Relaxed structures from a DFT study of B at the coincidence interface of Ir(111) with Al-terminated α-Al2O3(0001)

They can include metastable forms and reference structures, such as a clean host or a free molecule. Learned potentials proposed many of the starting structures, and made any amorphous part.

A periodic cell (Al32BIr72O48), relaxed in r2SCAN with the first 28 atoms held:
153
Lattice="8.1561 4.7089 0 -8.1561 4.7089 0 0 0 22.6307" pbc="T T T"
O 1.307 0.859 19.34
O 2.683 3.057 19.34
O -2.771 3.213 19.34
O 0.092 3.15 19.34
O 5.385 3.213 19.34
O -1.395 5.411 19.34
O 6.761 5.411 19.34
O -3.987 5.504 19.34
O 4.17 5.504 19.34
O 1.307 5.568 19.34
O 2.683 7.766 19.34
O 0.092 7.859 19.34
Al -1.358 2.355 19.855
Al -5.436 4.71 19.855
Al 2.72 4.71 19.855
Al -1.358 7.064 19.855
Ir 1.306 0.819 21.893
Ir 2.718 3.076 21.893
Ir -2.772 3.174 21.893
Ir 0.058 3.17 21.893
Ir 5.384 3.174 21.893
Ir -1.36 5.43 21.893
Ir 6.796 5.43 21.893
Ir -4.02 5.525 21.893
Ir 1.306 5.528 21.893
Ir 4.136 5.525 21.893
Ir 2.718 7.785 21.893
Ir 0.058 7.879 21.893
Ir -1.363 2.348 1.411
Ir -5.439 4.701 1.411
Ir 2.715 4.703 1.411
Ir -4.08 7.058 1.447
Ir -1.363 7.055 1.411
Ir 4.074 7.058 1.448
Ir -0.004 9.412 1.446
Ir 1.353 2.349 1.452
Ir -2.725 4.703 1.452
Ir -0.004 4.706 1.451
Ir 5.43 4.703 1.453
Ir 1.355 7.055 1.451
Ir -0.008 1.558 3.611
Ir -4.084 3.914 3.615
Ir -1.364 3.911 3.609
Ir 1.353 3.913 3.609
Ir 4.07 3.912 3.612
Ir -5.446 6.269 3.604
Ir -2.725 6.269 3.612
Ir -0.007 6.269 3.614
Ir 2.716 6.268 3.61
Ir 5.432 6.271 3.61
Ir -1.364 8.621 3.605
Ir 1.353 8.626 3.606
Ir -2.734 3.126 5.82
Ir -0.004 3.129 5.822
Ir 2.728 3.125 5.815
Ir -6.8 5.472 5.821
Ir -4.083 5.484 5.825
Ir -1.367 5.476 5.827
Ir 1.358 5.476 5.823
Ir 4.072 5.483 5.828
Ir 6.793 5.472 5.822
Ir -2.728 7.832 5.825
Ir -0.004 7.817 5.801
Ir 2.718 7.83 5.826
Ir -1.372 2.334 7.969
Ir 1.351 2.33 7.97
Ir -5.448 4.696 7.984
Ir -2.722 4.682 7.999
Ir -0.001 4.694 8.017
Ir 2.714 4.69 7.99
Ir 5.429 4.691 7.988
Ir -4.09 7.045 8.044
Ir 1.353 7.046 7.985
Ir 4.069 7.043 8.044
Ir -1.37 7.052 7.979
Ir -0.005 9.379 8
Ir -1.438 3.926 10.143
Ir -0.027 1.573 10.159
Ir -4.106 3.933 10.192
Ir 1.394 3.884 10.157
Ir 4.066 3.936 10.209
Ir -5.467 6.245 10.193
Ir -2.718 6.247 10.193
Ir 2.674 6.246 10.207
Ir 5.415 6.24 10.18
Ir -0.023 6.306 10.162
Ir -1.414 8.585 10.175
Ir 1.38 8.593 10.172
B -0.295 2.408 11.93
Al 0.274 4.832 12.217
Al 0.025 9.333 12.247
Al -4.054 2.362 12.342
Al -4.05 7.015 12.344
O -1.035 3.536 12.446
O 6.748 3.923 12.928
O 4.148 3.955 12.919
O -2.645 6.137 12.949
O 2.657 6.267 12.904
O 1.41 8.555 12.931
O 0.036 1.591 13.024
O 2.646 1.568 12.954
O 1.437 3.83 13.013
O -3.961 3.981 12.993
O 5.503 6.228 12.963
O 0.056 6.334 12.98
Al -5.443 4.695 13.786
Al 2.774 4.712 13.805
Al -1.344 7.054 13.793
Al -1.415 2.321 13.962
Al 5.453 4.684 14.044
Al 1.376 7.061 14.078
Al 1.438 2.377 14.176
Al -2.826 4.8 14.219
O -1.368 5.566 15.041
O -1.381 0.894 15.1
O -0.104 3.086 15.053
O -2.6 3.152 15.058
O -5.44 3.261 15.059
O 2.742 3.269 15.101
O 4.014 5.438 15.051
O -6.706 5.452 15.069
O -4.216 5.466 15.106
O 1.489 5.454 15.071
O -2.604 7.786 15.055
O -0.089 7.773 15.07
Al -4.083 2.358 15.888
Al 4.095 2.386 15.926
Al 0.022 4.722 15.885
Al 0.001 9.403 15.893
Al -5.447 4.72 16.386
Al 2.725 4.721 16.379
Al -1.349 7.074 16.374
Al -1.34 2.358 16.451
O 0.02 1.463 17.232
O -2.816 1.63 17.221
O 2.811 1.638 17.237
O -4.067 3.821 17.215
O 4.094 3.826 17.23
O -1.266 3.992 17.23
O 1.262 3.975 17.218
O 6.891 3.989 17.225
O 0.008 6.169 17.215
O -2.808 6.332 17.219
O 2.817 6.346 17.221
O 1.261 8.682 17.223
Al 1.367 2.359 18.199
Al -2.719 4.714 18.195
Al 5.441 4.71 18.194
Al 1.361 7.064 18.188
Al -4.079 2.358 18.455
Al 4.079 2.356 18.463
Al -8.153 4.708 18.458
Al 0.002 4.711 18.454

A periodic cell (Al32BIr72O48), relaxed in r2SCAN with the first 28 atoms held:
153
Lattice="8.1561 4.7089 0 -8.1561 4.7089 0 0 0 22.6307" pbc="T T T"
O 1.307 0.859 19.34
O 2.683 3.057 19.34
O -2.771 3.213 19.34
O 0.092 3.15 19.34
O 5.385 3.213 19.34
O -1.395 5.411 19.34
O 6.761 5.411 19.34
O -3.987 5.504 19.34
O 4.17 5.504 19.34
O 1.307 5.568 19.34
O 2.683 7.766 19.34
O 0.092 7.859 19.34
Al -1.358 2.355 19.855
Al -5.436 4.71 19.855
Al 2.72 4.71 19.855
Al -1.358 7.064 19.855
Ir 1.306 0.819 21.893
Ir 2.718 3.076 21.893
Ir -2.772 3.174 21.893
Ir 0.058 3.17 21.893
Ir 5.384 3.174 21.893
Ir -1.36 5.43 21.893
Ir 6.796 5.43 21.893
Ir -4.02 5.525 21.893
Ir 1.306 5.528 21.893
Ir 4.136 5.525 21.893
Ir 2.718 7.785 21.893
Ir 0.058 7.879 21.893
Ir -1.383 2.333 1.426
Ir -5.458 4.689 1.424
Ir 2.698 4.69 1.423
Ir -1.381 7.042 1.423
Ir 1.336 2.335 1.46
Ir -2.743 4.691 1.459
Ir -0.021 4.688 1.457
Ir 5.415 4.69 1.46
Ir -4.097 7.043 1.457
Ir 1.336 7.042 1.459
Ir 4.056 7.043 1.456
Ir -0.023 9.397 1.458
Ir -0.032 1.54 3.628
Ir -4.112 3.895 3.629
Ir -1.39 3.893 3.626
Ir 1.328 3.894 3.628
Ir 4.046 3.894 3.627
Ir -5.469 6.25 3.624
Ir -2.75 6.248 3.633
Ir -0.033 6.247 3.629
Ir 2.687 6.25 3.63
Ir 5.401 6.248 3.633
Ir -1.392 8.6 3.628
Ir 1.326 8.605 3.627
Ir -2.773 3.111 5.839
Ir 2.692 3.106 5.846
Ir -6.831 5.452 5.846
Ir 4.046 5.463 5.848
Ir -0.039 7.79 5.832
Ir -0.04 3.108 5.853
Ir -4.114 5.459 5.86
Ir -1.398 5.455 5.857
Ir 1.321 5.453 5.856
Ir 6.76 5.455 5.852
Ir -2.76 7.809 5.857
Ir 2.686 7.806 5.857
Ir -1.424 2.336 7.997
Ir 1.32 2.309 7.997
Ir -5.49 4.673 8.029
Ir -2.765 4.662 8.04
Ir 2.668 4.657 8.027
Ir 5.389 4.663 8.022
Ir -1.413 7.014 8.037
Ir 1.317 7.005 8.027
Ir -0.03 9.319 7.994
Ir -0.046 4.655 8.076
Ir -4.132 7.019 8.074
Ir 4.026 7.01 8.083
Ir -0.135 1.445 10.092
Ir -4.159 3.904 10.243
Ir -1.486 3.858 10.238
Ir 4.013 3.904 10.226
Ir 5.385 6.202 10.227
Ir -0.074 6.26 10.238
Ir -1.475 8.544 10.22
Ir 1.336 8.52 10.209
Ir 1.266 3.83 10.3
Ir -5.548 6.199 10.279
Ir -2.768 6.192 10.257
Ir 2.605 6.178 10.257
B 0.785 2.252 11.654
Al 0.001 0.003 12.26
Al -4.045 2.37 12.344
Al 4.078 2.392 12.354
Al 0.067 4.749 12.372
O -2.608 1.536 12.873
O 0.214 1.757 12.879
O -6.759 3.918 12.908
O -1.399 3.939 12.863
O -4.029 4.019 12.888
O 4.128 4.032 12.909
O 6.735 3.96 12.874
O -2.658 6.236 12.863
O 2.65 6.301 12.87
O 0.06 6.396 12.886
O 2.663 1.637 13.008
O 1.39 3.888 13.105
Al -1.345 2.416 13.809
Al -5.419 4.733 13.789
Al 2.764 4.767 13.815
Al -1.342 7.095 13.761
Al -2.703 4.743 14.021
Al 5.466 4.74 14.025
Al 1.373 7.103 14.039
Al 1.451 2.42 14.261
O -1.309 0.928 14.981
O -2.595 3.124 15.025
O -5.43 3.278 15.029
O -4.142 5.451 15.041
O 4.031 5.474 15.027
O -1.347 5.625 15.014
O -2.591 7.827 15.022
O -0.076 7.809 15.03
O -0.08 3.094 15.079
O 2.775 3.302 15.118
O -6.677 5.473 15.076
O 1.496 5.499 15.065
Al 0.013 0.011 15.877
Al -4.058 2.387 15.866
Al 0.022 4.753 15.877
Al -4.023 7.077 15.891
Al -1.338 7.083 16.344
Al -1.342 2.379 16.375
Al -5.421 4.723 16.367
Al 2.745 4.733 16.387
O 0.014 1.471 17.214
O -2.798 1.632 17.202
O 2.826 1.64 17.219
O -4.057 3.826 17.208
O 4.11 3.833 17.226
O -6.882 3.981 17.213
O -1.261 4.005 17.213
O 1.274 3.989 17.218
O 6.899 4.003 17.198
O 0.014 6.184 17.209
O -2.796 6.344 17.207
O 2.828 6.358 17.215
Al 1.367 2.361 18.185
Al -2.712 4.717 18.181
Al 5.448 4.717 18.183
Al 1.366 7.071 18.181
Al 0.005 0.003 18.445
Al -4.073 2.359 18.444
Al 4.083 2.361 18.45
Al 0.003 4.713 18.446

A periodic cell (Al32BIr72O48), relaxed in r2SCAN with the first 28 atoms held:
153
Lattice="8.1561 4.7089 0 -8.1561 4.7089 0 0 0 22.6307" pbc="T T T"
O 1.307 0.859 19.34
O 2.683 3.057 19.34
O -2.771 3.213 19.34
O 0.092 3.15 19.34
O 5.385 3.213 19.34
O -1.395 5.411 19.34
O 6.761 5.411 19.34
O -3.987 5.504 19.34
O 4.17 5.504 19.34
O 1.307 5.568 19.34
O 2.683 7.766 19.34
O 0.092 7.859 19.34
Al -1.358 2.355 19.855
Al -5.436 4.71 19.855
Al 2.72 4.71 19.855
Al -1.358 7.064 19.855
Ir 1.306 0.819 21.893
Ir 2.718 3.076 21.893
Ir -2.772 3.174 21.893
Ir 0.058 3.17 21.893
Ir 5.384 3.174 21.893
Ir -1.36 5.43 21.893
Ir 6.796 5.43 21.893
Ir -4.02 5.525 21.893
Ir 1.306 5.528 21.893
Ir 4.136 5.525 21.893
Ir 2.718 7.785 21.893
Ir 0.058 7.879 21.893
Ir -1.358 2.355 1.432
Ir -5.435 4.708 1.43
Ir 2.719 4.708 1.431
Ir -1.358 7.06 1.43
Ir -4.078 2.355 1.467
Ir 1.362 2.355 1.469
Ir -8.155 4.708 1.465
Ir -2.719 4.709 1.469
Ir 0.003 4.708 1.465
Ir 5.437 4.707 1.47
Ir -4.077 7.061 1.465
Ir 1.361 7.06 1.469
Ir -2.716 1.569 3.642
Ir 0.003 1.569 3.642
Ir -6.795 3.923 3.638
Ir -4.074 3.921 3.648
Ir -1.355 3.923 3.641
Ir 1.359 3.923 3.646
Ir 4.079 3.921 3.642
Ir -5.434 6.275 3.646
Ir -2.717 6.28 3.646
Ir 0.002 6.278 3.647
Ir 2.725 6.275 3.647
Ir -1.355 8.63 3.642
Ir -1.353 0.781 5.856
Ir 1.377 0.795 5.866
Ir -5.432 3.136 5.88
Ir -2.727 3.139 5.872
Ir 0.018 3.141 5.877
Ir 2.725 3.136 5.883
Ir -4.071 5.495 5.88
Ir -1.354 5.489 5.884
Ir 1.362 5.486 5.88
Ir 4.075 5.5 5.872
Ir -2.712 7.831 5.876
Ir -0.001 7.826 5.864
Ir -1.353 2.425 8.013
Ir -8.058 4.652 8.006
Ir 5.381 4.668 8.011
Ir 1.357 2.347 8.098
Ir -4.072 2.35 8.123
Ir -5.421 4.715 8.06
Ir -2.721 4.705 8.058
Ir 0.008 4.708 8.116
Ir 2.721 4.712 8.058
Ir 1.361 7.046 8.057
Ir -4.073 7.056 8.114
Ir -1.355 7.067 8.102
B -1.291 0.749 9.279
Ir -1.405 3.929 10.291
Ir 1.399 3.932 10.277
Ir -4.079 3.966 10.278
Ir 4.052 3.957 10.288
Ir -2.71 6.235 10.283
Ir -5.468 6.25 10.283
Ir 0.01 6.317 10.291
Ir 2.677 6.256 10.273
Ir 1.409 8.601 10.269
Ir 5.359 6.314 10.411
Ir 0.081 1.679 10.476
Ir -1.421 8.509 10.47
Al 4.063 2.354 12.354
Al -0.001 4.716 12.354
Al 4.018 7.096 12.411
Al 0.043 9.386 12.384
O 0.024 1.655 12.821
O 6.7 3.909 12.828
O 5.466 6.218 12.839
O 2.62 1.566 12.892
O -1.454 3.924 12.866
O 1.398 3.852 12.891
O -4.045 4.027 12.902
O 4.106 4.005 12.878
O -2.68 6.211 12.879
O 2.604 6.263 12.904
O 0.032 6.362 12.883
O 1.434 8.545 12.906
Al -1.373 2.362 13.752
Al -5.437 4.721 13.795
Al 2.709 4.705 13.779
Al -1.368 7.056 13.77
Al 1.361 2.364 14.041
Al -2.723 4.716 14.038
Al 5.419 4.709 14.024
Al 1.354 7.058 14.057
O -1.366 0.889 14.977
O -2.624 3.086 15.01
O -0.1 3.073 15.005
O -5.448 3.252 15.038
O 2.709 3.252 15.026
O -4.172 5.438 15.034
O 1.452 5.444 15.034
O 3.987 5.437 15.015
O -6.712 5.454 15.015
O -1.371 5.604 15.02
O -2.622 7.806 15.008
O -0.103 7.795 15.011
Al -0.006 0.004 15.865
Al -4.08 2.355 15.871
Al 4.078 2.36 15.868
Al -0.006 4.706 15.866
Al -1.363 2.358 16.341
Al -1.361 7.065 16.35
Al -5.436 4.71 16.361
Al 2.714 4.71 16.355
O 0 1.462 17.193
O 2.807 1.631 17.204
O -4.069 3.815 17.205
O 4.084 3.817 17.2
O -1.27 3.985 17.195
O 1.257 3.971 17.201
O 6.885 3.989 17.194
O 0.004 6.172 17.201
O -2.816 6.332 17.2
O 2.811 6.338 17.204
O 5.342 6.327 17.194
O 1.258 8.684 17.2
Al 1.358 2.355 18.179
Al -2.718 4.711 18.179
Al 5.438 4.71 18.179
Al 1.359 7.064 18.18
Al 0 0.001 18.442
Al -4.077 2.355 18.445
Al 4.078 2.356 18.443
Al 0.001 4.71 18.442

A periodic cell (Al32BIr71O48), relaxed in r2SCAN with the first 28 atoms held:
152
Lattice="8.1561 4.7089 0 -8.1561 4.7089 0 0 0 22.6307" pbc="T T T"
O 1.307 0.859 19.34
O 2.683 3.057 19.34
O -2.771 3.213 19.34
O 0.092 3.15 19.34
O 5.385 3.213 19.34
O -1.395 5.411 19.34
O 6.761 5.411 19.34
O -3.987 5.504 19.34
O 4.17 5.504 19.34
O 1.307 5.568 19.34
O 2.683 7.766 19.34
O 0.092 7.859 19.34
Al -1.358 2.355 19.855
Al -5.436 4.71 19.855
Al 2.72 4.71 19.855
Al -1.358 7.064 19.855
Ir 1.306 0.819 21.893
Ir 2.718 3.076 21.893
Ir -2.772 3.174 21.893
Ir 0.058 3.17 21.893
Ir 5.384 3.174 21.893
Ir -1.36 5.43 21.893
Ir 6.796 5.43 21.893
Ir -4.02 5.525 21.893
Ir 1.306 5.528 21.893
Ir 4.136 5.525 21.893
Ir 2.718 7.785 21.893
Ir 0.058 7.879 21.893
Ir -1.353 2.357 1.444
Ir -5.433 4.713 1.443
Ir 2.724 4.715 1.448
Ir -1.353 7.067 1.442
Ir 0.001 0.001 1.481
Ir -4.073 2.358 1.474
Ir 1.366 2.357 1.481
Ir 4.082 2.357 1.474
Ir -2.711 4.712 1.487
Ir 0.005 4.712 1.474
Ir 5.444 4.714 1.481
Ir 1.364 7.069 1.483
Ir -2.711 1.576 3.665
Ir 0.01 1.574 3.666
Ir 2.73 1.576 3.671
Ir -6.789 3.933 3.666
Ir -4.07 3.931 3.664
Ir -1.349 3.929 3.667
Ir 1.369 3.93 3.663
Ir 4.085 3.928 3.666
Ir 6.797 3.924 3.675
Ir -2.713 6.285 3.666
Ir 0.008 6.283 3.666
Ir 2.728 6.284 3.668
Ir -1.341 0.802 5.917
Ir 1.371 0.793 5.901
Ir -2.712 3.15 5.916
Ir 2.73 3.148 5.917
Ir -0.002 3.151 5.89
Ir 5.454 3.151 5.899
Ir -4.065 5.501 5.916
Ir -1.344 5.505 5.914
Ir 1.37 5.497 5.917
Ir 4.095 5.502 5.915
Ir 2.727 7.841 5.888
Ir 0.023 7.857 5.918
Ir 0.004 0.003 8.118
Ir -4.068 2.376 8.134
Ir -1.341 2.374 8.102
Ir 1.414 2.385 8.121
Ir 4.112 2.376 8.143
Ir -5.384 4.741 8.119
Ir -2.7 4.736 8.117
Ir 0.023 4.709 8.134
Ir 2.749 4.713 8.122
Ir 5.465 4.718 8.099
Ir -1.339 7.085 8.103
Ir 1.384 7.071 8.098
B -6.28 5.788 9.699
Ir -2.683 1.561 10.32
Ir -1.393 3.898 10.299
Ir 1.443 3.914 10.329
Ir 6.745 3.897 10.307
Ir -4.04 4 10.325
Ir 4.087 3.984 10.312
Ir -2.667 6.254 10.312
Ir 0.013 6.313 10.32
Ir 2.676 6.267 10.302
Ir 0.001 1.657 10.369
Ir 1.43 8.587 10.368
Al 3.996 2.317 12.247
Al -0.016 4.706 12.342
Al 8.142 4.706 12.343
Al 4.061 7.063 12.342
O 0.021 1.664 12.814
O 1.414 3.848 12.806
O -1.465 3.916 12.849
O 6.691 3.913 12.837
O -4.055 4.021 12.809
O 4.097 3.987 12.799
O -2.698 6.214 12.803
O 5.481 6.203 12.835
O 2.615 6.265 12.845
O 0.021 6.366 12.834
O 1.413 8.556 12.82
O 2.607 1.563 12.887
Al -1.371 2.354 13.749
Al -5.447 4.721 13.744
Al 2.715 4.698 13.734
Al -1.388 7.059 13.731
Al 1.367 2.345 14.005
Al -2.734 4.714 14.001
Al 5.423 4.698 13.994
Al 1.348 7.058 14.011
O -1.372 0.891 14.982
O -2.633 3.088 14.984
O -0.093 3.077 14.981
O -5.448 3.244 14.98
O 2.704 3.256 14.995
O -6.716 5.434 14.995
O -4.171 5.422 15
O 1.444 5.438 14.981
O 3.982 5.429 14.978
O -1.378 5.602 14.979
O -2.634 7.795 14.981
O -0.102 7.787 14.983
Al 4.07 2.35 15.842
Al -0.009 4.706 15.844
Al 8.146 4.704 15.849
Al 4.071 7.059 15.845
Al -1.364 2.351 16.332
Al -5.442 4.706 16.332
Al 2.713 4.703 16.328
Al -1.365 7.062 16.327
O 0.002 1.46 17.186
O 2.806 1.629 17.184
O -4.076 3.811 17.186
O 4.082 3.815 17.184
O -1.272 3.983 17.181
O 1.256 3.972 17.185
O 6.884 3.983 17.182
O 0.002 6.168 17.181
O -2.818 6.327 17.184
O 2.807 6.335 17.18
O 5.336 6.325 17.182
O 1.258 8.678 17.186
Al 1.359 2.354 18.173
Al -2.721 4.709 18.172
Al 5.436 4.708 18.172
Al 1.358 7.063 18.172
Al 0.001 0 18.435
Al -4.078 2.354 18.434
Al 4.078 2.355 18.433
Al 0 4.709 18.433

A periodic cell (Al32BIr72O48), relaxed in r2SCAN with the first 28 atoms held:
153
Lattice="8.1561 4.7089 0 -8.1561 4.7089 0 0 0 22.6307" pbc="T T T"
O 1.307 0.859 19.34
O 2.683 3.057 19.34
O -2.771 3.213 19.34
O 0.092 3.15 19.34
O 5.385 3.213 19.34
O -1.395 5.411 19.34
O 6.761 5.411 19.34
O -3.987 5.504 19.34
O 4.17 5.504 19.34
O 1.307 5.568 19.34
O 2.683 7.766 19.34
O 0.092 7.859 19.34
Al -1.358 2.355 19.855
Al -5.436 4.71 19.855
Al 2.72 4.71 19.855
Al -1.358 7.064 19.855
Ir 1.306 0.819 21.893
Ir 2.718 3.076 21.893
Ir -2.772 3.174 21.893
Ir 0.058 3.17 21.893
Ir 5.384 3.174 21.893
Ir -1.36 5.43 21.893
Ir 6.796 5.43 21.893
Ir -4.02 5.525 21.893
Ir 1.306 5.528 21.893
Ir 4.136 5.525 21.893
Ir 2.718 7.785 21.893
Ir 0.058 7.879 21.893
Ir -1.36 2.354 1.419
Ir -5.435 4.708 1.419
Ir 2.72 4.71 1.419
Ir -1.358 7.064 1.419
Ir 0.001 0 1.454
Ir -4.077 2.355 1.453
Ir 1.36 2.355 1.456
Ir 4.08 2.355 1.455
Ir -2.718 4.71 1.457
Ir 0.001 4.71 1.454
Ir 5.439 4.71 1.457
Ir 1.36 7.064 1.457
Ir -2.719 1.571 3.622
Ir 0.002 1.571 3.619
Ir 2.721 1.57 3.618
Ir -6.795 3.927 3.62
Ir -4.076 3.924 3.623
Ir -1.356 3.924 3.62
Ir 1.361 3.925 3.618
Ir 4.078 3.925 3.62
Ir -2.717 6.28 3.621
Ir 0.001 6.28 3.622
Ir 2.722 6.281 3.622
Ir -1.357 8.633 3.622
Ir -1.355 0.785 5.84
Ir -5.43 3.135 5.837
Ir -2.724 3.142 5.838
Ir -0.002 3.146 5.835
Ir 2.727 3.143 5.835
Ir 5.44 3.142 5.838
Ir -6.795 5.49 5.836
Ir -4.074 5.498 5.84
Ir -1.357 5.495 5.838
Ir 1.36 5.496 5.84
Ir 4.084 5.503 5.837
Ir 0.003 7.85 5.838
Ir -1.354 2.355 8.003
Ir 1.362 2.357 7.98
Ir 4.081 2.359 8.041
Ir -8.151 4.71 8.041
Ir -5.434 4.713 8.002
Ir -2.716 4.707 8.007
Ir 0.001 4.71 8.041
Ir 2.719 4.71 8.003
Ir 5.437 4.714 8.006
Ir -1.356 7.065 8.006
Ir 1.366 7.067 8.006
Ir -4.075 2.357 8.067
Ir -2.678 1.554 10.218
Ir 0.015 1.589 10.2
Ir 2.696 1.571 10.198
Ir -1.405 3.908 10.195
Ir 1.372 3.904 10.201
Ir 6.76 3.904 10.198
Ir -4.081 3.967 10.219
Ir 4.089 3.973 10.195
Ir -2.68 6.258 10.2
Ir 0.003 6.322 10.2
Ir 2.685 6.253 10.217
Ir 1.399 8.602 10.196
B 1.359 2.357 12.217
Al -4.077 2.355 12.32
Al -0.022 4.738 12.265
Al -4.042 7.071 12.265
Al -0.013 9.386 12.265
O 0.208 1.681 12.941
O 2.521 1.696 12.938
O 1.351 3.692 12.941
O -1.407 3.924 12.928
O 6.729 3.938 12.925
O -4.061 4.012 12.891
O 4.102 3.967 12.929
O -2.695 6.214 12.923
O 5.505 6.223 12.892
O 0.046 6.333 12.925
O 2.636 6.25 12.892
O 1.385 8.594 12.928
Al -1.369 2.377 13.799
Al -5.45 4.691 13.799
Al 2.743 4.708 13.8
Al -1.359 7.065 13.784
Al -2.721 4.716 14.033
Al 5.445 4.71 14.034
Al 1.356 7.059 14.034
Al 1.36 2.356 14.511
O -1.331 0.914 15.008
O -2.621 3.1 15.039
O -5.45 3.245 15.039
O 1.458 5.407 15.008
O 3.995 5.431 15.04
O -4.202 5.455 15.007
O -0.121 3.096 15.112
O 2.742 3.268 15.112
O -6.696 5.412 15.112
O -1.385 5.609 15.051
O -2.606 7.815 15.051
O -0.085 7.77 15.051
Al -4.077 2.356 15.866
Al -0.016 4.755 15.902
Al -4.03 7.057 15.902
Al -0.029 9.382 15.902
Al -1.376 2.363 16.392
Al -5.434 4.69 16.392
Al 2.735 4.721 16.392
Al -1.358 7.064 16.357
O 0.005 1.462 17.213
O 2.812 1.628 17.213
O -4.063 3.815 17.208
O 4.096 3.817 17.226
O -1.273 3.993 17.226
O 1.265 3.976 17.213
O 6.888 3.986 17.21
O 0.009 6.171 17.21
O -2.816 6.327 17.21
O 2.808 6.347 17.208
O 5.336 6.322 17.208
O 1.259 8.674 17.226
Al 1.36 2.355 18.203
Al -2.717 4.71 18.196
Al 5.439 4.709 18.196
Al 1.36 7.065 18.196
Al 0.003 0.001 18.458
Al -4.077 2.355 18.45
Al 4.078 2.357 18.458
Al 0 4.708 18.458

A slab (Al32BIr72O48), relaxed in r2SCAN with the first 28 atoms held:
153
Lattice="8.1561 4.7089 0 -8.1561 4.7089 0 0 0 33.25" pbc="T T F"
O 1.308 0.858 13.185
O 0.092 3.149 13.185
O 2.684 3.057 13.185
O -2.77 3.213 13.185
O 5.386 3.213 13.185
O -1.394 5.411 13.185
O 6.762 5.411 13.185
O -3.986 5.504 13.185
O 4.17 5.504 13.185
O 1.308 5.567 13.185
O 2.684 7.766 13.185
O 0.092 7.858 13.185
Al -1.357 2.355 13.699
Al -5.436 4.709 13.699
Al 2.721 4.709 13.699
Al -1.357 7.064 13.699
Ir 1.307 0.819 15.738
Ir 2.719 3.075 15.738
Ir -2.771 3.173 15.738
Ir 0.058 3.17 15.738
Ir 5.385 3.173 15.738
Ir -1.359 5.43 15.738
Ir 6.797 5.43 15.738
Ir -4.02 5.525 15.738
Ir 1.307 5.528 15.738
Ir 4.136 5.525 15.738
Ir 2.719 7.784 15.738
Ir 0.058 7.879 15.738
Al 0.002 0 6.497
Al -4.076 2.355 6.497
Al 4.08 2.355 6.497
Al 0.002 4.709 6.497
O 2.613 1.553 6.673
O 0.041 1.671 6.673
O 1.429 3.84 6.673
O -1.465 3.908 6.673
O 6.691 3.908 6.673
O -4.037 4.026 6.673
O 4.119 4.026 6.673
O -2.649 6.194 6.673
O 5.507 6.194 6.673
O 2.613 6.262 6.673
O 0.041 6.38 6.673
O 1.429 8.549 6.673
Al -1.357 2.355 7.566
Al -5.435 4.709 7.566
Al 2.721 4.709 7.566
Al -1.357 7.064 7.566
Al 1.361 2.355 7.829
Al -2.717 4.709 7.829
Al 5.439 4.709 7.829
Al 1.361 7.064 7.829
O -1.354 0.888 8.834
O -2.629 3.085 8.834
O -0.089 3.091 8.834
O -5.432 3.243 8.834
O 2.724 3.243 8.834
O -6.707 5.439 8.834
O -4.167 5.445 8.834
O 1.449 5.44 8.834
O 3.989 5.445 8.834
O -1.354 5.597 8.834
O -2.629 7.794 8.834
O -0.089 7.8 8.834
Al 0.002 0 9.715
Al -4.076 2.355 9.715
Al 4.08 2.355 9.715
Al 0.002 4.709 9.715
Al -1.357 2.355 10.163
Al -5.435 4.709 10.163
Al 2.721 4.709 10.163
Al -1.357 7.064 10.163
O 0.007 1.462 11.034
O 2.812 1.628 11.034
O -4.072 3.817 11.034
O 4.085 3.817 11.034
O -1.267 3.982 11.034
O 1.266 3.974 11.034
O 6.889 3.982 11.034
O 0.007 6.171 11.034
O -2.812 6.329 11.034
O 2.812 6.337 11.034
O 5.344 6.329 11.034
O 1.266 8.683 11.034
Al 1.361 2.355 12.015
Al -2.717 4.709 12.015
Al 5.439 4.709 12.015
Al 1.361 7.064 12.015
Al 0.002 0 12.284
Al -4.076 2.355 12.284
Al 4.08 2.355 12.284
Al 0.002 4.709 12.284
Ir -4.076 2.354 17.949
Ir -1.36 2.353 17.917
Ir 1.361 2.355 17.949
Ir -5.434 4.708 17.917
Ir 0.002 4.711 17.949
Ir 2.72 4.711 17.918
Ir 8.155 4.708 17.95
Ir -4.075 7.062 17.95
Ir -1.358 7.063 17.918
Ir -2.717 4.709 17.954
Ir 5.439 4.709 17.954
Ir 1.36 7.064 17.954
Ir -2.718 1.57 20.138
Ir 0.005 1.572 20.135
Ir 2.718 1.571 20.134
Ir -6.795 3.929 20.135
Ir -4.075 3.925 20.138
Ir -1.353 3.922 20.135
Ir 1.361 3.921 20.134
Ir 4.076 3.923 20.135
Ir -2.716 6.278 20.137
Ir 0.002 6.281 20.138
Ir 2.721 6.28 20.138
Ir -1.358 8.633 20.138
Ir -1.357 0.785 22.375
Ir -2.722 3.141 22.369
Ir -0.001 3.142 22.374
Ir 2.726 3.142 22.374
Ir -6.795 5.491 22.374
Ir -4.074 5.494 22.375
Ir -1.36 5.498 22.37
Ir 1.362 5.496 22.375
Ir 4.085 5.498 22.369
Ir 0.001 7.844 22.369
Ir 2.723 7.843 22.37
Ir -2.711 7.851 22.369
Ir -4.076 2.355 24.583
Ir -1.345 2.364 24.58
Ir 1.362 2.355 24.576
Ir 4.069 2.364 24.583
Ir -8.14 4.716 24.583
Ir -5.446 4.716 24.579
Ir -2.718 4.711 24.578
Ir 0.003 4.697 24.582
Ir 2.723 4.696 24.579
Ir 5.442 4.711 24.576
Ir -1.357 7.063 24.579
Ir 1.362 7.061 24.578
Ir -1.391 3.945 26.744
Ir 4.114 3.944 26.743
Ir 1.363 8.594 26.744
Ir -0.082 1.522 26.811
Ir -4.073 3.912 26.757
Ir 1.362 4.022 26.812
Ir -5.351 6.231 26.812
Ir -2.702 6.283 26.757
Ir -0.007 6.288 26.756
Ir 2.731 6.289 26.757
Ir 5.428 6.281 26.757
Ir -1.362 8.622 26.757
B 1.361 2.355 27.927
